Relaxed point defects in CdZn19Sn20N40 (P1)

Each is one defect in a periodic cell, named by the atoms that it adds and removes. Nearby atoms may have rearranged, and its site needn't be the most stable one. Unless it was free, the lattice is the bulk crystal's, which may come from another functional.

One interstitial Sn atom (CdN40Sn21Zn19, charge +4), loosely relaxed in r2SCAN:
81
Lattice="8.9385 0.0004 0.0009 -1.2625 10.4163 -0.0079 3.8389 -2.009 11.6623" pbc="T T T"
Sn 3.276 0.62 0.22
Sn 1.941 5.474 0.21
N 1.453 1.738 0.312
N 1.308 7.412 0.609
N 4.273 2.401 0.735
Sn 5.14 6.516 0.698
N 4.46 8.434 1.137
Sn 6.227 1.89 1.178
N 7.457 3.545 1.341
Zn 8.328 7.365 1.337
Zn 9.083 2.639 1.664
N 7.68 9.233 1.837
Zn 2.619 8.252 1.921
N 2.025 4.448 2.069
Sn 2.707 2.382 2.179
N 3.162 0.096 2.288
Sn 5.743 9.258 2.526
N 5.283 5.674 2.585
N 6.407 0.804 2.933
Zn 3.858 4.558 2.951
Sn 7.066 4.765 2.975
Sn 1.277 -0.303 3.144
N 8.337 6.352 3.112
N 0.882 1.784 3.385
Sn 1.253 5.714 3.612
Zn 4.575 0.644 3.747
N 2.584 7.296 3.702
N 3.738 2.782 4.065
Zn 4.515 6.756 4.192
Zn 7.586 1.699 4.311
N 5.802 8.256 4.322
N 7.042 3.597 4.683
Zn 7.674 7.534 4.679
N 8.987 9.117 4.906
Sn 1.831 2.655 5.065
N 1.252 4.587 5.335
Sn 1.969 8.48 5.31
N 4.488 -0.311 5.468
Sn 5.142 3.545 5.507
N 4.468 5.477 5.795
Sn 6.428 -0.962 5.861
N 7.726 0.636 6.004
Zn 8.291 4.528 6.085
Zn 9.581 -0.105 6.423
N 7.668 6.428 6.386
Zn 2.596 5.461 6.649
N 1.932 1.479 6.705
Zn 3.842 0.82 7.043
N 1.946 7.35 7.024
N 5.122 2.404 7.212
Sn 5.754 6.372 7.163
Sn 7.076 1.8 7.598
N 5.106 8.299 7.55
N 8.329 3.408 7.776
Sn 8.946 7.298 7.753
N 9.584 -1.179 8.13
Sn 10.224 2.744 8.235
N 2.609 4.305 8.329
Zn 3.235 8.276 8.331
Zn 4.472 3.617 8.731
Zn 7.684 -1.219 8.804
N 3.828 -0.255 8.809
N 5.799 5.155 8.851
N 7.044 0.662 9.343
Zn 7.695 4.589 9.299
Sn 10.802 -0.263 9.501
N 8.984 6.184 9.506
Sn 10.909 5.542 9.849
N 10.175 1.646 9.98
N 3.299 7.094 9.976
Sn 5.119 0.706 10.088
Sn 5.141 6.313 10.393
N 6.478 7.888 10.399
N 4.459 2.602 10.551
Zn 8.268 1.632 10.689
Zn 8.375 7.384 11
N 7.684 3.53 11.094
Zn 11.469 2.595 11.246
N 10.663 -1.299 11.281
N 10.902 4.503 11.646
Cd 11.469 8.368 11.602

One interstitial Sn atom (CdN40Sn21Zn19, charge +2), loosely relaxed in r2SCAN:
81
Lattice="8.9385 0.0004 0.0009 -1.2625 10.4163 -0.0079 3.8389 -2.009 11.6623" pbc="T T T"
Cd -1.225 10.35 0.011
N 7.026 6.468 0.057
Sn 1.897 5.487 0.207
N 1.369 1.712 0.262
Sn 3.251 0.962 0.597
N 1.257 7.405 0.657
N 4.486 2.592 0.807
Sn 5.072 6.461 0.776
Sn 6.38 1.886 1.188
N 4.434 8.377 1.167
N 7.738 3.435 1.318
Zn 8.309 7.356 1.424
Zn 0.68 2.822 1.791
N 7.675 9.187 1.923
N 1.924 4.427 1.978
Zn 2.557 8.345 1.966
N 3.229 -0.154 2.349
Zn 3.816 3.75 2.336
N 5.086 5.37 2.533
Sn 5.696 9.299 2.503
Sn 6.991 4.656 2.744
N 6.428 0.822 2.956
Sn 1.308 -0.176 3.101
N 8.28 6.223 3.299
N 9.601 1.743 3.516
Sn 1.345 5.643 3.518
Zn 4.531 0.738 3.694
N 2.592 7.261 3.712
N 3.906 2.632 4.051
Zn 4.505 6.596 4.062
Zn 7.724 1.714 4.295
N 5.688 8.235 4.261
Zn 7.621 7.875 4.549
N 7.003 3.655 4.604
Sn 2.019 2.503 4.85
N 9.026 9.219 4.883
N 1.629 4.478 5.222
Zn 7.524 5.413 5.242
Sn 1.982 8.512 5.246
Sn 5.11 3.523 5.445
N 4.511 -0.302 5.452
N 4.64 5.519 5.821
Sn 6.416 -0.979 5.853
N 7.714 0.618 6.021
Zn 9.59 -0.077 6.438
N 7.445 6.962 6.392
N 2.006 1.45 6.636
Zn 2.833 5.607 6.574
Sn 9.281 4.69 6.898
Zn 3.903 0.81 7.025
N 1.953 7.409 7.006
N 5.152 2.474 7.232
Sn 5.677 6.512 7.307
Sn 7.067 1.76 7.61
N 5.05 8.427 7.654
Sn 8.935 7.41 7.774
N 8.479 3.171 8.054
N 9.566 -1.103 8.214
Sn 10.435 2.469 8.329
N 2.451 4.334 8.28
Zn 3.188 8.327 8.374
Zn 4.519 3.7 8.726
N 3.817 -0.208 8.815
Zn 7.658 -1.184 8.99
N 5.798 5.282 8.967
N 7.04 0.712 9.387
Zn 7.661 4.603 9.414
N 8.939 6.243 9.543
Sn 10.854 -0.356 9.619
Sn 10.858 5.534 9.93
N 3.263 7.06 9.968
Sn 5.12 0.702 10.128
N 10.27 1.557 10.113
N 4.466 2.649 10.47
Sn 5.144 6.48 10.549
Zn 8.306 1.637 10.716
N 6.378 8.116 10.693
N 7.653 3.534 11.105
Zn 8.239 7.4 11.082
N 10.718 -1.422 11.349
Zn 11.562 2.573 11.307

One interstitial Sn atom (CdN40Sn21Zn19, charge +3, atomic moments summing to 0.8 μB), loosely relaxed in r2SCAN:
81
Lattice="8.9385 0.0004 0.0009 -1.2625 10.4163 -0.0079 3.8389 -2.009 11.6623" pbc="T T T"
Cd -1.226 10.363 0.024
N 7.02 6.463 0.066
Sn 1.881 5.488 0.205
N 1.371 1.724 0.253
Sn 3.242 0.96 0.61
N 1.253 7.408 0.662
N 4.482 2.587 0.814
Sn 5.057 6.466 0.773
Sn 6.37 1.857 1.188
N 4.438 8.384 1.177
N 7.728 3.411 1.288
Zn 8.3 7.369 1.416
Zn 0.668 2.817 1.787
N 7.674 9.193 1.931
N 1.907 4.427 1.98
Zn 2.557 8.355 1.965
Zn 3.798 3.75 2.33
N 3.213 -0.155 2.364
N 5.067 5.374 2.524
Sn 5.705 9.276 2.533
Sn 6.964 4.641 2.687
N 6.402 0.797 2.962
Sn 1.297 -0.179 3.126
N 8.26 6.204 3.285
N 9.58 1.744 3.518
Sn 1.338 5.675 3.49
Zn 4.501 0.754 3.699
N 2.603 7.268 3.715
N 3.841 2.653 4.06
Zn 4.518 6.597 4.06
Zn 7.701 1.697 4.28
N 5.737 8.208 4.307
N 6.96 3.599 4.534
Zn 7.661 7.8 4.575
Sn 1.957 2.547 4.864
N 9.014 9.192 4.909
Zn 7.598 5.285 5.143
Sn 1.989 8.517 5.244
N 1.519 4.543 5.253
Sn 5.093 3.511 5.423
N 4.512 -0.297 5.458
N 4.676 5.514 5.81
Sn 6.418 -0.969 5.855
N 7.708 0.633 6.024
Zn 9.578 -0.059 6.428
Zn 2.881 5.622 6.549
N 7.645 6.681 6.46
N 1.986 1.469 6.634
Zn 3.885 0.817 7.021
Sn 9.32 4.802 7.001
N 1.983 7.403 7.004
N 5.132 2.481 7.219
Sn 5.746 6.465 7.295
Sn 7.052 1.793 7.591
N 5.132 8.383 7.627
Sn 9.012 7.499 7.845
N 8.445 3.256 8.014
N 9.563 -1.06 8.218
Sn 10.4 2.489 8.316
N 2.394 4.366 8.259
Zn 3.254 8.313 8.371
Zn 4.53 3.697 8.722
N 3.835 -0.226 8.799
Zn 7.659 -1.168 9.004
N 5.786 5.28 8.979
N 7.047 0.736 9.363
Zn 7.63 4.609 9.447
N 8.953 6.232 9.528
Sn 10.874 -0.318 9.63
Sn 10.875 5.54 9.956
N 3.267 7.072 9.976
Sn 5.127 0.708 10.117
N 10.249 1.584 10.097
N 4.457 2.652 10.457
Sn 5.146 6.491 10.556
Zn 8.292 1.632 10.732
N 6.382 8.125 10.697
N 7.641 3.53 11.11
Zn 8.236 7.407 11.096
N 10.719 -1.424 11.329
Zn 11.557 2.571 11.295

N in place of one Cd atom (N41Sn20Zn19, charge +1), loosely relaxed in r2SCAN:
80
Lattice="8.9385 0.0004 0.0009 -1.2625 10.4163 -0.0079 3.8389 -2.009 11.6623" pbc="T T T"
Sn 1.948 5.443 0.164
N 1.208 1.345 0.396
N 0.215 0.412 0.494
Sn 3.344 0.857 0.618
N 1.309 7.391 0.579
N 4.37 2.615 0.834
Sn 5.114 6.417 0.753
N 4.484 8.363 1.095
Sn 6.341 1.962 1.155
Zn 8.421 7.052 1.232
N 7.67 3.525 1.374
N 7.819 10.037 1.52
Zn 0.577 2.925 1.916
Zn 2.592 8.292 1.932
N 1.91 4.428 1.979
N 3.339 -0.195 2.39
Zn 3.801 3.763 2.388
Sn 5.731 9.38 2.359
N 5.112 5.365 2.54
N 6.425 0.851 2.924
Sn 7.026 4.722 2.957
N 8.327 6.343 3.083
Sn 1.448 -0.067 3.181
Sn 1.32 5.672 3.536
N 9.613 1.798 3.569
N 2.611 7.263 3.684
Zn 4.553 0.777 3.754
Zn 4.519 6.605 4.048
N 3.85 2.668 4.11
N 5.829 8.269 4.132
Zn 7.695 1.704 4.317
Zn 7.674 7.545 4.62
N 7.046 3.605 4.695
N 8.975 9.146 4.829
Sn 1.948 2.668 4.936
Sn 1.976 8.478 5.243
N 1.281 4.584 5.293
N 4.511 -0.33 5.458
Sn 5.122 3.558 5.468
N 4.48 5.505 5.796
Sn 5.184 9.409 5.777
N 7.685 0.616 6.042
Zn 8.31 4.519 6.051
Zn 9.575 -0.071 6.415
N 7.654 6.438 6.351
N 1.938 1.51 6.647
Zn 2.594 5.466 6.631
Zn 3.836 0.834 7.016
N 1.916 7.36 6.972
N 5.108 2.446 7.227
Sn 5.745 6.359 7.183
N 5.12 8.301 7.53
Sn 7.024 1.784 7.631
Sn 8.928 7.313 7.722
N 8.304 3.396 7.774
N 9.536 -1.178 8.117
Sn 10.229 2.744 8.189
Zn 3.211 8.238 8.323
N 2.573 4.339 8.352
N 3.771 -0.285 8.751
Zn 4.455 3.646 8.75
Zn 7.651 -1.242 8.915
N 5.771 5.238 8.937
Zn 7.662 4.601 9.297
N 6.976 0.644 9.403
Sn 10.774 -0.326 9.541
N 8.925 6.211 9.488
N 10.192 1.64 9.936
Sn 10.874 5.618 9.876
N 3.236 7.141 9.973
Sn 5.029 0.549 10.116
N 4.472 2.507 10.531
Sn 5.072 6.478 10.458
Zn 8.296 1.592 10.692
N 6.328 8.09 10.653
Zn 8.258 7.407 10.987
N 7.69 3.521 11.053
Zn 11.488 2.529 11.239
N 10.424 -1.29 11.27
N 10.868 4.474 11.637

N in place of one Cd atom (N41Sn20Zn19, charge +3), loosely relaxed in r2SCAN:
80
Lattice="8.9385 0.0004 0.0009 -1.2625 10.4163 -0.0079 3.8389 -2.009 11.6623" pbc="T T T"
Sn 1.963 5.457 0.15
N 0.961 1.41 0.277
N 8.79 0.591 0.503
Sn 3.196 0.828 0.593
N 1.306 7.397 0.556
N 4.408 2.501 0.754
Sn 5.119 6.402 0.772
N 4.445 8.362 1.106
Zn 8.429 7.047 1.234
Sn 6.342 2.012 1.303
N 7.642 3.574 1.417
N 7.579 10.057 1.437
Zn 0.552 2.951 1.89
N 1.927 4.403 1.948
Zn 2.529 8.287 1.936
N 3.204 -0.194 2.361
Zn 3.806 3.749 2.364
Sn 5.645 9.355 2.42
N 5.094 5.352 2.55
N 6.356 0.834 2.978
Sn 7.018 4.765 3.013
Sn 1.311 -0.088 3.137
N 8.341 6.354 3.088
N 9.56 1.798 3.533
Sn 1.325 5.647 3.525
Zn 4.459 0.77 3.745
N 2.59 7.259 3.668
N 3.826 2.664 4.09
Zn 4.474 6.585 4.066
N 5.81 8.235 4.15
Zn 7.68 1.709 4.35
Zn 7.674 7.54 4.63
N 7.034 3.604 4.716
N 8.934 9.157 4.822
Sn 1.92 2.643 4.913
Sn 1.944 8.474 5.22
N 1.28 4.565 5.285
N 4.499 -0.35 5.419
Sn 5.101 3.553 5.46
N 4.471 5.498 5.805
Sn 5.168 9.399 5.782
N 7.694 0.59 6.054
Zn 8.322 4.512 6.058
Zn 9.579 -0.073 6.434
N 7.675 6.438 6.359
N 1.94 1.496 6.642
Zn 2.585 5.459 6.626
Zn 3.855 0.856 6.932
N 1.929 7.369 6.965
N 5.117 2.45 7.226
Sn 5.762 6.35 7.168
N 5.16 8.297 7.535
Sn 7.041 1.796 7.612
Sn 8.953 7.3 7.725
N 8.338 3.384 7.79
N 9.602 -1.189 8.238
Sn 10.257 2.724 8.2
Zn 3.259 8.219 8.302
N 2.578 4.335 8.362
N 3.878 -0.272 8.659
Zn 4.472 3.678 8.736
Zn 7.667 -1.232 8.908
N 5.806 5.247 8.933
Zn 7.692 4.584 9.287
N 7.004 0.65 9.4
Sn 10.961 -0.299 9.493
N 8.966 6.213 9.497
Sn 10.914 5.616 9.891
Sn 5.045 0.646 10.036
N 10.25 1.578 9.976
N 3.241 7.181 9.999
Sn 5.076 6.478 10.435
N 4.465 2.553 10.519
Zn 8.323 1.587 10.667
N 6.391 8.1 10.66
Zn 8.12 7.158 10.971
N 7.715 3.506 11.053
Zn 11.503 2.558 11.273
N 11.439 -1.175 11.567
N 10.865 4.484 11.65

N in place of one Cd atom (N41Sn20Zn19, charge -1), loosely relaxed in r2SCAN:
80
Lattice="8.9385 0.0004 0.0009 -1.2625 10.4163 -0.0079 3.8389 -2.009 11.6623" pbc="T T T"
N 7.029 6.482 0.011
Sn 1.934 5.478 0.195
N 1.39 1.781 0.309
N 1.317 7.431 0.595
Sn 3.181 0.933 0.655
N 7.073 9.49 0.697
N 4.5 2.548 0.813
Sn 5.1 6.452 0.794
Zn 8.378 7.313 1.249
N 4.423 8.363 1.209
Sn 6.388 1.948 1.305
N 7.699 3.527 1.404
Zn 0.668 2.822 1.815
N 1.946 4.469 2.006
Zn 2.545 8.362 1.99
Zn 3.835 3.766 2.345
N 3.151 -0.164 2.417
Sn 5.792 9.336 2.484
N 5.13 5.37 2.57
N 6.357 0.807 3.017
Sn 7.068 4.759 2.961
Sn 1.105 -0.288 3.057
N 8.33 6.395 3.094
N 9.576 1.74 3.537
Sn 1.314 5.69 3.539
Zn 4.416 0.753 3.733
N 2.593 7.286 3.727
N 3.842 2.687 4.098
Zn 4.482 6.594 4.095
Zn 7.708 1.714 4.317
N 5.782 8.198 4.253
N 7.05 3.634 4.705
Zn 7.691 7.569 4.687
Sn 1.914 2.608 4.866
N 8.972 9.142 4.938
N 1.301 4.56 5.28
Sn 1.949 8.511 5.271
N 4.51 -0.318 5.484
Sn 5.117 3.568 5.454
Sn 6.442 -0.983 5.819
N 4.488 5.507 5.847
N 7.71 0.624 6.049
Zn 8.348 4.524 6.05
Zn 9.599 -0.073 6.425
N 7.686 6.432 6.412
N 1.959 1.508 6.637
Zn 2.586 5.463 6.639
Zn 3.858 0.868 7.021
N 1.943 7.371 7.003
N 5.136 2.479 7.222
Sn 5.767 6.376 7.219
Sn 7.06 1.825 7.606
N 5.189 8.335 7.562
N 8.362 3.411 7.787
Sn 8.965 7.319 7.768
N 9.597 -1.166 8.209
Sn 10.269 2.719 8.189
N 2.586 4.314 8.35
Zn 3.268 8.288 8.324
N 3.874 -0.23 8.77
Zn 4.505 3.704 8.753
Zn 7.686 -1.187 8.959
N 5.883 5.247 8.957
Zn 7.739 4.596 9.33
N 7.053 0.717 9.353
Sn 10.899 -0.291 9.53
N 8.99 6.241 9.56
N 3.409 6.972 9.739
Sn 10.936 5.584 9.894
N 10.246 1.621 9.969
Sn 5.136 0.649 10.163
N 4.482 2.612 10.493
Sn 5.184 6.506 10.476
Zn 8.326 1.59 10.716
N 6.411 8.156 10.71
N 7.701 3.518 11.091
Zn 8.207 7.34 11.087
Zn 11.534 2.565 11.285
N 10.798 -1.375 11.38
N 10.779 8.318 11.472

N in place of one Cd atom (N41Sn20Zn19, charge +2, atomic moments summing to 0.7 μB), loosely relaxed in r2SCAN:
80
Lattice="8.9385 0.0004 0.0009 -1.2625 10.4163 -0.0079 3.8389 -2.009 11.6623" pbc="T T T"
Sn 1.951 5.448 0.159
N 1.131 1.342 0.358
N 0.122 0.461 0.526
Sn 3.282 0.841 0.629
N 1.321 7.398 0.579
N 4.379 2.568 0.796
Sn 5.12 6.411 0.753
N 4.49 8.361 1.099
Sn 6.332 1.98 1.209
Zn 8.433 7.037 1.227
N 7.663 3.527 1.375
N 7.746 10.065 1.511
Zn 0.565 2.931 1.918
Zn 2.591 8.286 1.939
N 1.916 4.414 1.967
N 3.313 -0.202 2.396
Zn 3.804 3.759 2.375
Sn 5.697 9.353 2.41
N 5.109 5.359 2.537
N 6.409 0.838 2.936
Sn 7.027 4.733 2.965
N 8.336 6.34 3.082
Sn 1.421 -0.083 3.18
Sn 1.327 5.66 3.535
N 9.599 1.787 3.559
N 2.611 7.258 3.684
Zn 4.535 0.773 3.764
N 3.846 2.664 4.1
Zn 4.512 6.592 4.056
N 5.826 8.249 4.161
Zn 7.691 1.708 4.328
Zn 7.681 7.536 4.627
N 7.044 3.606 4.693
N 8.967 9.141 4.832
Sn 1.943 2.655 4.928
Sn 1.972 8.471 5.244
N 1.284 4.573 5.292
N 4.505 -0.337 5.458
Sn 5.119 3.558 5.461
N 4.483 5.504 5.799
Sn 5.177 9.408 5.793
N 7.68 0.614 6.044
Zn 8.314 4.514 6.048
Zn 9.563 -0.072 6.405
N 7.667 6.432 6.355
N 1.934 1.503 6.65
Zn 2.598 5.468 6.624
Zn 3.841 0.852 6.994
N 1.926 7.364 6.981
N 5.11 2.454 7.224
Sn 5.758 6.355 7.177
N 5.133 8.297 7.54
Sn 7.025 1.792 7.625
Sn 8.939 7.304 7.725
N 8.308 3.399 7.778
N 9.533 -1.186 8.126
Sn 10.233 2.762 8.179
Zn 3.234 8.229 8.327
N 2.584 4.348 8.353
N 3.79 -0.282 8.737
Zn 4.467 3.671 8.74
Zn 7.646 -1.236 8.914
N 5.796 5.245 8.938
Zn 7.686 4.603 9.301
N 6.973 0.647 9.402
Sn 10.796 -0.279 9.459
N 8.952 6.217 9.5
N 10.194 1.643 9.932
Sn 10.905 5.626 9.883
N 3.259 7.162 10.002
Sn 5.026 0.585 10.095
N 4.466 2.527 10.524
Sn 5.101 6.484 10.454
Zn 8.288 1.596 10.676
N 6.376 8.105 10.667
Zn 8.266 7.365 10.995
N 7.696 3.516 11.054
Zn 11.488 2.535 11.242
N 10.513 -1.293 11.261
N 10.872 4.475 11.635

N in place of one Cd atom (N41Sn20Zn19, charge -2, atomic moments summing to 0.7 μB), loosely relaxed in r2SCAN:
80
Lattice="8.9385 0.0004 0.0009 -1.2625 10.4163 -0.0079 3.8389 -2.009 11.6623" pbc="T T T"
N 7.022 6.497 0.014
N 5.83 10.133 0.039
Sn 1.917 5.476 0.187
N 1.433 1.768 0.296
Sn 3.245 0.941 0.6
N 1.279 7.4 0.576
N 4.495 2.599 0.812
Sn 5.102 6.347 0.783
N 4.352 8.19 1.195
Sn 6.419 2.091 1.318
N 7.751 3.641 1.428
Zn 8.336 7.388 1.36
Zn 0.679 2.833 1.768
N 7.783 9.168 1.892
N 1.947 4.473 2.007
Zn 2.521 8.312 1.967
Sn 5.793 9.38 2.181
N 3.241 -0.159 2.369
Zn 3.808 3.754 2.354
N 5.135 5.326 2.593
N 6.412 0.839 2.954
Sn 7.085 4.787 3.006
Sn 1.28 -0.196 3.087
N 8.364 6.359 3.165
N 9.592 1.75 3.516
Sn 1.326 5.675 3.559
Zn 4.512 0.756 3.696
N 2.578 7.285 3.737
Zn 4.509 6.664 4.044
N 3.835 2.668 4.097
N 5.756 8.27 4.134
Zn 7.7 1.698 4.295
Zn 7.647 7.637 4.586
N 7.045 3.609 4.714
Sn 1.917 2.612 4.883
N 8.986 9.187 4.915
N 1.299 4.545 5.306
Sn 1.954 8.517 5.271
Sn 5.106 3.584 5.438
N 4.504 -0.299 5.455
Sn 5.176 9.413 5.733
N 4.477 5.525 5.808
N 7.696 0.613 6.025
Zn 8.321 4.534 6.049
Zn 9.585 -0.062 6.43
N 7.663 6.461 6.351
Zn 2.592 5.471 6.645
N 1.943 1.538 6.661
Zn 3.868 0.889 6.989
N 1.934 7.378 6.999
N 5.126 2.503 7.21
Sn 5.755 6.395 7.181
N 5.153 8.342 7.531
Sn 7.042 1.801 7.582
Sn 8.941 7.312 7.734
N 8.318 3.405 7.758
N 9.589 -1.168 8.175
Sn 10.25 2.8 8.189
Zn 3.247 8.297 8.324
N 2.576 4.395 8.387
N 3.875 -0.198 8.712
Zn 4.472 3.709 8.752
Zn 7.679 -1.211 8.936
N 5.792 5.291 8.947
N 7.043 0.692 9.328
Zn 7.65 4.56 9.299
N 8.924 6.133 9.431
Sn 10.894 -0.247 9.483
N 10.241 1.673 9.932
N 3.272 7.164 9.933
Sn 10.875 5.675 9.956
Sn 5.119 0.626 10.15
N 4.483 2.597 10.476
Sn 5.084 6.53 10.498
Zn 8.325 1.58 10.678
N 6.419 8.114 10.677
Zn 8.129 7.1 11.024
N 7.674 3.478 11.051
Zn 11.538 2.606 11.267
N 10.969 -0.99 11.404

N in place of one Zn atom (CdN41Sn20Zn18, charge +1), loosely relaxed in r2SCAN:
80
Lattice="8.9385 0.0004 0.0009 -1.2625 10.4163 -0.0079 3.8389 -2.009 11.6623" pbc="T T T"
Cd 8.874 0.025 0.041
N 7.025 6.52 0.041
N 1.333 1.757 0.245
Sn 1.904 5.512 0.204
N 1.278 7.441 0.625
Sn 3.18 0.974 0.673
N 4.432 2.603 0.793
Sn 5.081 6.467 0.765
Sn 6.349 1.926 1.107
N 4.448 8.415 1.133
N 7.666 3.506 1.334
Zn 8.325 7.408 1.398
Zn 0.631 2.862 1.785
N 1.913 4.455 1.983
Zn 2.549 8.362 1.95
N 7.671 9.249 1.966
N 3.126 -0.175 2.431
Zn 3.813 3.774 2.35
N 5.095 5.391 2.534
Sn 5.69 9.266 2.552
N 6.353 0.799 2.857
Sn 7.018 4.715 2.896
N 8.302 6.327 3.13
Sn 1.218 -0.168 3.276
N 9.559 1.772 3.534
Sn 1.283 5.658 3.528
Zn 4.472 0.766 3.711
N 2.553 7.278 3.686
N 3.84 2.674 4.058
Zn 4.47 6.557 4.079
Zn 7.629 1.713 4.24
N 5.72 8.181 4.322
N 7.02 3.614 4.637
Zn 7.536 7.392 4.65
Sn 1.929 2.633 4.893
N 8.939 9.089 5.236
N 1.281 4.571 5.277
Sn 2.082 8.409 5.319
Sn 5.115 3.527 5.438
N 4.477 -0.33 5.461
N 4.499 5.478 5.809
Sn 6.432 -0.954 5.862
N 7.547 0.7 5.933
Zn 8.298 4.456 5.976
N 9.928 -0.582 6.376
N 7.64 6.363 6.371
Zn 2.642 5.371 6.604
N 2.166 1.746 6.682
Zn 3.908 0.917 6.993
N 2.056 7.27 7.019
N 5.173 2.523 7.248
Sn 5.738 6.352 7.196
N 9.979 -1.19 7.527
Sn 7.099 1.834 7.544
Sn 9.044 7.107 7.637
N 5.152 8.307 7.588
N 8.33 3.474 7.769
Sn 10.257 2.833 8.139
N 2.597 4.418 8.397
Zn 3.232 8.271 8.363
N 3.863 -0.229 8.734
Zn 4.484 3.71 8.728
N 5.789 5.302 8.97
Zn 7.32 -1.195 9.076
N 7.037 0.735 9.328
Zn 7.665 4.617 9.319
Sn 10.839 -0.153 9.362
N 8.952 6.275 9.514
N 10.189 1.713 9.897
Sn 10.889 5.595 9.934
N 3.265 7.155 10.045
Sn 5.097 0.744 10.098
N 4.453 2.657 10.493
Sn 5.149 6.497 10.521
Zn 8.3 1.646 10.692
N 6.357 8.169 10.719
Zn 8.26 7.476 11.03
N 10.657 -1.259 11.104
N 7.659 3.558 11.066
Zn 11.501 2.598 11.269

N in place of one Zn atom (CdN41Sn20Zn18, charge +3), loosely relaxed in r2SCAN:
80
Lattice="8.9385 0.0004 0.0009 -1.2625 10.4163 -0.0079 3.8389 -2.009 11.6623" pbc="T T T"
N 7.054 6.528 0.035
N 1.349 1.765 0.215
Sn 2.008 5.355 0.172
Sn 3.206 1.002 0.678
Sn 5.135 6.297 0.733
N 4.472 2.633 0.787
N 1.802 7.45 0.92
Sn 6.36 1.922 1.18
N 4.029 8.173 1.337
N 7.671 3.51 1.358
Zn 8.064 7.401 1.539
Zn 0.603 2.804 1.763
N 2.825 7.693 1.811
N 7.488 9.243 1.886
N 1.949 4.378 1.965
N 3.094 -0.036 2.421
Zn 3.851 3.73 2.372
N 5.138 5.353 2.552
Sn 5.552 9.278 2.634
N 6.297 0.811 2.94
Sn 7.056 4.659 2.959
Sn 1.192 -0.172 3.106
N 8.296 6.311 3.15
N 2.708 7.303 3.111
Sn 1.276 5.652 3.418
N 9.484 1.765 3.515
Zn 4.391 0.814 3.697
N 3.81 2.715 4.106
Zn 4.578 6.542 4.083
Zn 7.625 1.696 4.304
N 5.712 8.176 4.357
N 7.015 3.599 4.718
Zn 7.634 7.519 4.69
Sn 1.877 2.64 4.83
N 8.918 9.116 4.857
N 1.304 4.626 5.208
Sn 1.904 8.643 5.29
N 4.506 -0.275 5.446
Sn 5.081 3.574 5.463
N 4.466 5.531 5.821
Sn 6.401 -0.99 5.914
N 7.678 0.611 6.027
Zn 8.334 4.543 6.008
Zn 9.557 -0.05 6.425
N 7.662 6.43 6.413
N 1.929 1.535 6.599
Zn 2.573 5.478 6.583
N 1.956 7.404 6.946
Zn 3.829 0.906 7.016
N 5.122 2.488 7.228
Sn 5.747 6.385 7.208
Sn 7.069 1.863 7.567
N 5.134 8.312 7.642
N 8.354 3.462 7.741
Sn 8.954 7.332 7.733
N 9.574 -1.157 8.149
Sn 10.262 2.775 8.146
N 2.598 4.383 8.316
Zn 3.25 8.279 8.364
Zn 4.493 3.724 8.727
N 3.835 -0.236 8.75
Zn 7.676 -1.161 8.941
N 5.829 5.288 8.998
N 7.05 0.744 9.315
Zn 7.725 4.634 9.268
Sn 10.835 -0.24 9.496
N 8.998 6.265 9.546
N 10.249 1.696 9.922
Sn 10.924 5.563 9.888
Sn 5.124 0.705 10.06
N 3.357 7.064 10.076
N 4.471 2.675 10.489
Sn 5.289 6.547 10.54
Zn 8.347 1.574 10.649
N 6.407 8.22 10.727
Zn 8.261 7.566 10.88
N 7.716 3.513 11.007
N 10.703 -1.309 11.271
Zn 11.532 2.558 11.276
Cd 12.769 -1.999 11.661

N in place of one Zn atom (CdN41Sn20Zn18, charge -1), loosely relaxed in r2SCAN:
80
Lattice="8.9385 0.0004 0.0009 -1.2625 10.4163 -0.0079 3.8389 -2.009 11.6623" pbc="T T T"
N 7.012 6.488 0.006
N 1.434 1.848 0.11
Sn 1.887 5.493 0.184
Sn 3.224 0.973 0.632
N 1.254 7.404 0.599
Sn 5.096 6.466 0.784
N 4.503 2.589 0.859
Sn 6.412 1.893 1.21
N 4.47 8.377 1.181
N 7.683 3.514 1.35
Zn 8.307 7.388 1.358
Zn 0.65 2.855 1.712
N 7.662 9.263 1.816
Zn 2.533 8.377 1.902
N 1.916 4.454 1.98
Zn 3.803 3.785 2.347
N 3.163 -0.131 2.391
Sn 5.731 9.255 2.544
N 5.107 5.378 2.551
Sn 7.04 4.723 2.916
N 6.375 0.778 2.956
Sn 1.248 -0.213 3.135
N 8.293 6.336 3.119
N 9.52 1.732 3.457
Sn 1.282 5.694 3.514
Zn 4.454 0.757 3.711
N 2.556 7.302 3.678
N 3.791 2.668 4.039
Zn 4.452 6.607 4.08
Zn 7.64 1.697 4.314
N 5.744 8.197 4.306
N 7.003 3.601 4.656
Zn 7.64 7.523 4.67
Sn 1.87 2.629 4.809
N 8.925 9.122 4.874
N 1.232 4.544 5.247
Sn 1.92 8.483 5.275
N 4.446 -0.309 5.443
Sn 5.06 3.577 5.379
N 4.446 5.491 5.786
Sn 6.367 -1.003 5.877
Zn 8.265 4.505 6.022
N 7.617 0.642 6.086
Zn 9.536 -0.051 6.388
N 7.634 6.41 6.398
N 1.881 1.555 6.575
Zn 2.562 5.44 6.574
Zn 3.772 0.878 6.962
N 1.906 7.293 6.964
N 4.999 2.538 7.136
Sn 5.703 6.405 7.166
N 4.965 8.246 7.497
Sn 6.873 1.816 7.658
Sn 8.925 7.313 7.739
N 8.234 3.394 7.781
N 9.908 -1.13 7.977
Sn 10.178 2.759 8.122
N 2.511 4.358 8.317
Zn 3.169 8.267 8.29
N 3.875 -0.205 8.736
Zn 4.42 3.732 8.695
N 5.757 5.285 8.927
N 7.956 -0.987 9.24
Zn 7.644 4.633 9.3
Sn 10.894 -0.253 9.482
N 8.923 6.237 9.534
N 7.855 0.08 9.642
Sn 5.214 0.819 9.909
N 10.278 1.691 9.901
Sn 10.848 5.557 9.887
N 3.23 7.106 9.971
N 4.443 2.675 10.461
Sn 5.131 6.504 10.481
Zn 8.557 1.742 10.907
N 6.399 7.964 10.986
N 7.669 3.527 11.072
Zn 8.292 7.441 11.073
N 10.711 -1.296 11.257
Zn 11.536 2.586 11.259
Cd 3.883 -1.937 11.609
